Relaxed crystal structures

Pd2AuGa (P4/mmm), relaxed in r2SCAN+rVV10:
{"group": "P4/mmm", "cell": {"a": 2.928, "c": 7.012}, "sites": [["Pd", "2g", 0, 0, 0.2814], ["Au", "1c", 0.5, 0.5, 0], ["Ga", "1d", 0.5, 0.5, 0.5]]}

Pd2AuGa (I4/mmm), relaxed in r2SCAN+rVV10:
{"group": "I4/mmm", "cell": {"a": 4.056, "c": 7.368}, "sites": [["Ga", "2a", 0, 0, 0], ["Au", "2b", 0, 0, 0.5], ["Pd", "4d", 0, 0.5, 0.25]]}

Cu2HfGa (P63/mmc), relaxed in r2SCAN+rVV10:
{"group": "P6_3/mmc", "cell": {"a": 4.132, "c": 7.938}, "sites": [["Cu", "4f", "1/3", "2/3", 0.5909], ["Hf", "2c", "1/3", "2/3", 0.25], ["Ga", "2a", 0, 0, 0]]}

Cu2HfGa (Fm-3m), relaxed in r2SCAN+rVV10:
{"group": "Fm-3m", "cell": {"a": 6.118}, "sites": [["Ga", "4a", 0, 0, 0], ["Hf", "4b", 0.5, 0.5, 0.5], ["Cu", "8c", 0.25, 0.25, 0.25]]}

Cu2HfGa (Fm-3m), relaxed in r2SCANh:
{"group": "Fm-3m", "cell": {"a": 6.141}, "sites": [["Ga", "4a", 0, 0, 0], ["Hf", "4b", 0.5, 0.5, 0.5], ["Cu", "8c", 0.25, 0.25, 0.25]]}

BaGaBi2 (Cccm), relaxed in r2SCAN+rVV10:
{"group": "Cccm", "cell": {"a": 6.611, "b": 11.36, "c": 6.921}, "sites": [["Ba", "4e", 0.25, 0.25, 0], ["Ga", "4a", 0, 0, 0.25], ["Bi", "8l", 0.2088, 0.6003, 0]]}

Y2NiGa (P21/m), relaxed in r2SCAN+rVV10:
{"group": "P2_1/m", "cell": {"a": 5.873, "b": 4.321, "c": 7.336, "beta": 112.05}, "sites": [["Y", "2e", 0.1753, 0.25, 0.4144], ["Y", "2e", 0.7252, 0.25, 0.9297], ["Ni", "2e", 0.1752, 0.25, 0.79], ["Ga", "2e", 0.6227, 0.25, 0.2898]]}

Au2InGa (P21/m), relaxed in r2SCAN+rVV10:
{"group": "P2_1/m", "cell": {"a": 5.746, "b": 3.851, "c": 7.374, "beta": 109.23}, "sites": [["Au", "2e", 0.185, 0.25, 0.0078], ["Au", "2e", 0.1957, 0.25, 0.5807], ["In", "2e", 0.7191, 0.25, 0.6782], ["Ga", "2e", 0.6573, 0.25, 0.1675]]}

Au2InGa (P21/m), relaxed in r2SCAN+rVV10:
{"group": "P2_1/m", "cell": {"a": 6.61, "b": 3.708, "c": 6.248, "beta": 87.05}, "sites": [["Au", "2e", -0.012, 0.25, 0.1964], ["Au", "2e", 0.5404, 0.25, 0.3262], ["Ga", "2e", 0.1818, 0.25, 0.5573], ["In", "2e", 0.6876, 0.25, 0.8941]]}
